Relaxed point defects in FeCoPd (P4mm)

Each is one defect in a periodic cell, named by the atoms that it adds and removes. Nearby atoms may have rearranged, and its site needn't be the most stable one. Unless it was free, the lattice is the bulk crystal's, which may come from another functional.

One interstitial H atom (Co16Fe16HPd16, net moment 82.1 μB), relaxed in r2SCAN with the lattice free:
49
Lattice="-5.6979 -5.6979 0 5.6979 0 -9.4437 22.7916 0 -18.8873" pbc="T T T"
Fe 22.785 -2.852 -25.45
Fe 25.636 -0.005 -25.446
Co 21.36 -4.28 -24.121
Co 24.213 -1.427 -24.121
Pd 19.939 -2.857 -22.47
Pd 22.79 -0.005 -22.47
Pd 15.679 -4.28 -20.466
Pd 18.515 -4.28 -20.483
Pd 18.515 -1.443 -20.466
Pd 21.364 -1.431 -20.483
Fe 17.092 -2.857 -18.856
Fe 14.254 -2.843 -18.851
Fe 17.079 -0.019 -18.851
Fe 19.952 -0.019 -18.851
Co 12.818 -4.28 -17.485
Co 15.666 -4.28 -17.475
Co 15.667 -1.431 -17.471
Co 18.515 -1.431 -17.475
Fe 11.395 -2.857 -16.003
Fe 14.24 -2.857 -16.003
Fe 14.246 -0.01 -16.006
Fe 17.093 -0.005 -16.003
Co 9.973 -4.28 -14.677
Co 12.818 -4.28 -14.671
Co 12.818 -1.435 -14.677
Co 15.667 -1.431 -14.671
Pd 11.394 -2.857 -13.027
Pd 8.552 -2.848 -13.019
Pd 11.386 -0.014 -13.019
Pd 14.25 -0.014 -13.019
H 7.12 -4.28 -12.812
Pd 4.258 -4.28 -11.022
Pd 7.12 -4.28 -10.975
Pd 7.12 -1.418 -11.022
Pd 9.969 -1.431 -11.039
Fe 2.845 -2.857 -9.413
Fe 5.683 -2.843 -9.407
Fe 5.696 -0.005 -9.413
Fe 8.543 -0.005 -9.413
Co 1.422 -4.28 -8.034
Co 4.271 -4.28 -8.032
Co 4.271 -1.431 -8.028
Co 7.12 -1.431 -8.032
Fe 2.85 -2.852 -6.563
Fe 5.692 -0.01 -6.563
Co 1.422 -4.28 -5.282
Co 4.271 -1.431 -5.228
Pd -0.01 -2.848 -3.575
Pd 2.845 -0.005 -3.583
